Relaxed point defects in K2CuP (Cmcm)

Each is one defect in a periodic cell, named by the atoms that it adds and removes. Nearby atoms may have rearranged, and its site needn't be the most stable one. Unless it was free, the lattice is the bulk crystal's, which may come from another functional.

K in place of one P atom (Cu12K25P11, charge +2), relaxed in r2SCAN+rVV10:
48
Lattice="9.7704 0 0 0 0 11.3028 4.8852 -11.054 0" pbc="T T T"
Cu 9.742 -7.428 0.032
Cu 9.757 -0.148 0.194
K 8.169 -10.163 1.414
K 11.375 -10.127 1.416
K 4.979 -8.234 1.407
K 3.036 -5.827 1.415
K 6.733 -5.735 1.414
P 9.765 -5.676 1.414
K 1.647 -2.67 1.411
K 8.133 -2.653 1.412
P 4.891 -2.059 1.409
Cu 9.757 -0.151 2.628
Cu 9.74 -7.427 2.798
Cu 4.874 -3.709 2.887
P 4.883 -5.568 4.132
P 9.759 -9.153 4.215
P 9.77 -1.694 4.208
K 3.249 -1.122 4.248
K 6.52 -1.125 4.246
K 8.146 -4.754 4.314
K 11.393 -4.763 4.303
K 6.661 -8.405 4.493
K 12.882 -8.429 4.468
Cu 4.885 -3.822 5.545
Cu 4.883 -11.049 5.607
Cu 9.771 -7.452 5.658
K 8.147 -10.15 7.061
K 11.386 -10.145 7.065
P 4.885 -9.383 7.061
K 3.249 -6.289 7.066
K 6.506 -6.269 7.066
P 9.768 -5.737 7.067
K 1.621 -2.644 7.063
K 8.15 -2.631 7.064
P 4.891 -2.206 7.064
Cu 14.652 -11.051 8.513
Cu 9.77 -7.454 8.476
Cu 4.883 -3.824 8.584
K 6.662 -8.414 9.631
K 12.885 -8.436 9.661
K 8.145 -4.757 9.817
K 11.393 -4.762 9.828
P 9.763 -9.154 9.92
P 9.771 -1.692 9.919
K 3.249 -1.119 9.879
K 6.52 -1.12 9.885
P 4.881 -5.573 9.996
Cu 4.874 -3.711 11.235

K in place of one P atom (Cu12K25P11, charge -2), relaxed in r2SCAN+rVV10:
48
Lattice="9.7704 0 0 0 0 11.3028 4.8852 -11.054 0" pbc="T T T"
Cu 9.738 -7.397 0.002
Cu 9.978 -0.508 0.197
K 4.941 -8.795 1.268
K 8.223 -10.077 1.409
K 11.339 -10.079 1.416
K 3.108 -5.98 1.411
K 6.623 -5.827 1.427
P 9.74 -5.626 1.399
K 1.782 -2.823 1.405
K 8.166 -2.656 1.416
P 4.973 -2.036 1.405
Cu 0.247 -0.458 2.572
Cu 9.797 -7.388 2.795
Cu 4.859 -3.615 2.95
K 3.159 -1.011 4.166
K 6.561 -1.008 4.208
P 9.838 -9.093 4.269
P 4.824 -5.392 4.276
K 8.125 -4.699 4.264
K 11.34 -4.739 4.276
K 12.943 -8.353 4.432
K 6.707 -8.317 4.449
P 9.705 -1.752 4.384
Cu 4.882 -11.031 5.701
Cu 9.775 -7.4 5.705
Cu 4.846 -3.631 5.654
K 8.099 -10.106 7.049
K 11.416 -10.091 7.049
K 3.203 -6.244 7.034
K 6.494 -6.239 7.045
K 1.661 -2.657 7.034
K 8.087 -2.663 7.047
P 4.886 -9.256 7.063
P 9.735 -5.633 7.062
P 4.878 -1.921 7.065
Cu 4.874 -11.018 8.437
Cu 9.724 -7.405 8.408
Cu 4.861 -3.64 8.466
K 6.661 -8.281 9.634
K 12.811 -8.292 9.622
P 9.753 -1.796 9.684
P 9.718 -9.112 9.831
P 4.824 -5.402 9.842
K 8.106 -4.683 9.846
K 11.34 -4.731 9.835
K 3.176 -1.018 9.936
K 6.594 -0.97 9.906
Cu 4.898 -3.619 11.165

K in place of one P atom (Cu12K25P11, charge +1, atomic moments summing to 0.6 μB), loosely relaxed in r2SCAN+rVV10:
48
Lattice="9.7704 0 0 0 0 11.3028 4.8852 -11.054 0" pbc="T T T"
Cu 9.731 -7.422 0.029
Cu 9.845 -0.33 0.21
K 8.173 -10.15 1.412
K 11.391 -10.103 1.419
K 5.015 -8.504 1.421
K 3.087 -5.925 1.409
K 6.69 -5.827 1.413
P 9.761 -5.67 1.416
K 1.68 -2.745 1.413
K 8.13 -2.678 1.409
P 4.905 -2.039 1.408
Cu 9.846 -0.334 2.611
Cu 9.725 -7.422 2.805
Cu 4.872 -3.682 2.891
P 9.74 -9.151 4.221
P 4.878 -5.487 4.191
K 3.22 -1.096 4.225
K 6.54 -1.092 4.236
K 11.381 -4.764 4.287
K 8.147 -4.747 4.302
P 9.765 -1.75 4.313
K 6.65 -8.373 4.495
K 12.861 -8.371 4.475
Cu 4.889 -11.044 5.642
Cu 4.88 -3.737 5.588
Cu 9.754 -7.45 5.658
K 8.13 -10.14 7.062
K 11.396 -10.124 7.067
P 4.884 -9.334 7.062
K 3.247 -6.249 7.067
K 6.5 -6.242 7.064
P 9.762 -5.739 7.067
K 1.633 -2.672 7.064
K 8.127 -2.661 7.066
P 4.885 -2.079 7.06
Cu 4.89 -11.046 8.48
Cu 9.753 -7.45 8.478
Cu 4.881 -3.734 8.535
K 6.649 -8.371 9.632
K 12.864 -8.378 9.655
K 11.378 -4.763 9.845
K 8.145 -4.746 9.829
P 9.756 -1.75 9.813
P 9.743 -9.152 9.915
P 4.879 -5.487 9.931
K 3.213 -1.093 9.9
K 6.532 -1.082 9.894
Cu 4.876 -3.682 11.228

K in place of one P atom (Cu12K25P11, charge -1, atomic moments summing to 0.6 μB), relaxed in r2SCAN+rVV10:
48
Lattice="9.7704 0 0 0 0 11.3028 4.8852 -11.054 0" pbc="T T T"
Cu 9.743 -7.391 0.005
Cu 9.985 -0.503 0.197
K 4.913 -8.779 1.283
K 8.196 -10.088 1.4
K 11.327 -10.064 1.413
K 3.127 -5.971 1.413
K 6.638 -5.843 1.416
P 9.77 -5.634 1.402
K 1.794 -2.823 1.409
K 8.184 -2.669 1.409
P 4.973 -2.019 1.393
Cu 0.214 -0.471 2.574
Cu 9.783 -7.381 2.806
Cu 4.876 -3.611 2.92
K 3.179 -1.009 4.178
K 6.581 -1.018 4.2
P 9.802 -9.1 4.257
P 4.838 -5.376 4.255
K 8.127 -4.707 4.27
K 11.347 -4.741 4.28
K 6.67 -8.326 4.431
K 12.922 -8.34 4.44
P 9.748 -1.755 4.391
Cu 4.847 -3.627 5.637
Cu 4.873 -11.024 5.698
Cu 9.757 -7.412 5.694
K 11.423 -10.091 7.05
K 3.208 -6.226 7.038
K 6.478 -6.221 7.044
K 1.654 -2.653 7.043
K 8.099 -10.095 7.051
P 4.885 -9.251 7.058
P 9.73 -5.666 7.064
K 8.098 -2.656 7.05
P 4.879 -1.929 7.057
Cu 4.869 -11.009 8.437
Cu 9.728 -7.416 8.429
Cu 4.841 -3.635 8.468
K 6.656 -8.288 9.642
K 12.835 -8.292 9.616
P 9.755 -1.783 9.689
P 4.831 -5.392 9.848
K 8.112 -4.701 9.844
K 11.344 -4.732 9.839
P 9.735 -9.114 9.858
K 3.179 -1.016 9.926
K 6.587 -0.999 9.914
Cu 4.88 -3.621 11.177

Cu in place of one P atom (Cu13K24P11, charge -2), relaxed in r2SCAN+rVV10:
48
Lattice="9.7704 0 0 0 0 11.3028 4.8852 -11.054 0" pbc="T T T"
Cu 9.675 -0.262 0.208
K 8.151 -9.985 1.42
K 11.408 -9.987 1.39
Cu 4.898 -9.264 1.394
K 3.26 -6.19 1.417
K 6.539 -6.183 1.398
P 9.78 -5.637 1.396
K 1.66 -2.68 1.369
K 8.113 -2.67 1.434
P 4.897 -2.015 1.404
Cu 0.125 -0.256 2.602
Cu 9.796 -7.356 2.818
Cu 4.876 -3.663 2.881
K 13.131 -8.509 4.122
K 6.603 -8.395 4.227
K 8.138 -4.729 4.244
K 11.412 -4.723 4.242
K 3.157 -1.006 4.177
K 6.546 -1.016 4.192
P 9.849 -9.05 4.278
P 4.882 -5.358 4.315
P 9.704 -1.731 4.332
Cu 9.776 -7.353 5.695
Cu 4.878 -3.626 5.699
Cu 0.004 -0.005 5.708
K 3.224 -6.349 7.02
K 8.086 -10.008 7.059
K 11.433 -10.011 7.053
P 4.884 -9.283 7.062
K 6.549 -6.348 7.096
P 9.774 -5.603 7.068
K 8.079 -2.662 7.061
K 1.665 -2.645 7.05
P 4.872 -1.864 7.055
Cu 9.745 -7.354 8.437
Cu 4.876 -3.623 8.422
Cu 0.009 -0.002 8.42
P 9.673 -9.068 9.834
P 4.886 -5.359 9.799
P 9.795 -1.74 9.785
K 12.93 -8.399 9.88
K 8.136 -4.708 9.881
K 11.425 -4.726 9.858
K 3.2 -1.012 9.931
K 6.586 -1.001 9.928
K 6.416 -8.493 9.989
Cu 4.897 -3.658 11.223
Cu 9.724 -7.358 11.275

Cu in place of one P atom (Cu13K24P11, charge -4), relaxed in r2SCAN+rVV10:
48
Lattice="9.7704 0 0 0 0 11.3028 4.8852 -11.054 0" pbc="T T T"
Cu 0.087 -0.189 0.124
K 8.126 -9.979 1.434
K 11.449 -9.982 1.385
Cu 4.912 -9.256 1.396
K 3.271 -6.177 1.395
K 6.526 -6.165 1.424
P 9.78 -5.639 1.391
K 1.634 -2.656 1.429
K 8.15 -2.632 1.425
P 4.898 -2.029 1.441
Cu 9.723 -0.175 2.706
Cu 9.78 -7.368 2.804
Cu 4.895 -3.651 2.958
K 6.466 -8.439 4.186
K 12.974 -8.391 4.213
K 8.143 -4.763 4.243
K 3.155 -0.994 4.188
K 6.614 -0.967 4.18
P 9.744 -9.055 4.282
K 11.435 -4.792 4.252
P 9.777 -1.894 4.31
P 4.903 -5.387 4.369
Cu 9.76 -0.02 5.532
Cu 9.764 -7.374 5.721
Cu 4.894 -3.627 5.719
P 4.877 -9.397 7.035
K 8.084 -2.671 7.041
P 4.858 -1.84 7.04
K 8.084 -10.016 7.069
K 11.435 -10.033 7.069
K 3.229 -6.386 7.088
K 6.554 -6.392 7.073
P 9.772 -5.628 7.1
K 1.652 -2.678 7.057
Cu 4.853 -3.605 8.411
Cu 9.769 -7.375 8.476
Cu 9.776 -0.017 8.529
P 9.811 -9.116 9.849
P 4.867 -5.346 9.792
P 9.725 -1.853 9.796
K 13.063 -8.457 9.931
K 6.585 -8.408 9.915
K 8.096 -4.727 9.902
K 11.398 -4.741 9.887
K 6.561 -1.035 9.935
K 3.131 -0.989 9.958
Cu 4.858 -3.628 11.205
Cu 9.766 -7.381 11.281

Cu in place of one P atom (Cu13K24P11, charge -1, atomic moments summing to 0.5 μB), relaxed in r2SCAN+rVV10:
48
Lattice="9.7704 0 0 0 0 11.3028 4.8852 -11.054 0" pbc="T T T"
Cu 9.752 -0.299 0.208
K 8.128 -10.005 1.407
K 11.419 -10.009 1.403
Cu 4.897 -9.282 1.392
K 3.263 -6.193 1.413
K 6.539 -6.178 1.402
P 9.787 -5.634 1.399
K 1.677 -2.706 1.394
K 8.094 -2.706 1.411
P 4.886 -1.984 1.404
Cu 9.811 -0.292 2.593
Cu 9.769 -7.354 2.808
Cu 4.878 -3.644 2.872
P 9.79 -9.062 4.241
K 13.061 -8.456 4.175
K 6.544 -8.409 4.206
K 3.193 -1.018 4.197
K 6.555 -1.03 4.2
P 4.895 -5.347 4.294
K 8.141 -4.725 4.256
K 11.419 -4.718 4.25
P 9.75 -1.713 4.335
Cu 4.883 -11.049 5.714
Cu 9.774 -7.354 5.656
Cu 4.884 -3.625 5.692
K 3.233 -6.321 7.038
K 8.099 -9.991 7.056
K 11.431 -10.002 7.054
P 4.885 -9.271 7.061
K 6.534 -6.321 7.075
P 9.775 -5.635 7.06
K 8.081 -2.658 7.057
K 1.662 -2.649 7.052
P 4.872 -1.873 7.059
Cu 4.887 -11.045 8.414
Cu 4.857 -3.623 8.434
Cu 9.778 -7.359 8.46
P 4.876 -5.353 9.824
P 9.759 -1.726 9.775
P 9.738 -9.071 9.87
K 6.478 -8.45 9.942
K 12.988 -8.407 9.903
K 8.13 -4.724 9.863
K 11.416 -4.715 9.856
K 3.194 -1.022 9.913
K 6.557 -1.02 9.917
Cu 4.865 -3.647 11.243
Cu 9.779 -7.357 11.294

Cu in place of one P atom (Cu13K24P11, charge -3, atomic moments summing to 0.5 μB), relaxed in r2SCAN+rVV10:
48
Lattice="9.7704 0 0 0 0 11.3028 4.8852 -11.054 0" pbc="T T T"
Cu 9.798 -0.237 0.167
K 8.122 -9.983 1.424
K 11.446 -9.982 1.403
Cu 4.907 -9.267 1.402
K 3.265 -6.197 1.411
K 6.522 -6.195 1.415
P 9.775 -5.642 1.396
K 1.642 -2.67 1.418
K 8.136 -2.644 1.424
P 4.903 -2.03 1.426
Cu 9.819 -0.212 2.674
Cu 9.771 -7.366 2.814
Cu 4.891 -3.669 2.92
K 6.519 -8.427 4.202
K 13.039 -8.432 4.197
K 8.127 -4.747 4.241
K 3.152 -1.01 4.181
K 6.579 -0.992 4.191
P 9.789 -9.056 4.285
P 4.87 -5.376 4.35
K 11.412 -4.757 4.253
P 9.737 -1.831 4.325
Cu 0.01 -0.016 5.613
Cu 9.783 -7.358 5.706
Cu 4.865 -3.626 5.71
K 8.087 -10.018 7.064
K 11.432 -10.025 7.065
P 4.881 -9.351 7.054
K 3.222 -6.375 7.071
K 6.548 -6.374 7.072
P 9.773 -5.614 7.088
K 1.654 -2.658 7.059
K 8.081 -2.668 7.057
P 4.862 -1.853 7.052
Cu 4.865 -3.615 8.42
Cu 9.774 -7.367 8.457
Cu 9.766 -0.018 8.486
P 9.75 -9.095 9.844
P 4.882 -5.356 9.793
P 9.755 -1.817 9.793
K 6.516 -8.429 9.929
K 13.017 -8.448 9.921
K 8.12 -4.722 9.893
K 11.417 -4.74 9.883
K 6.573 -1.021 9.934
K 3.156 -1.006 9.953
Cu 4.896 -3.653 11.218
Cu 9.755 -7.376 11.285
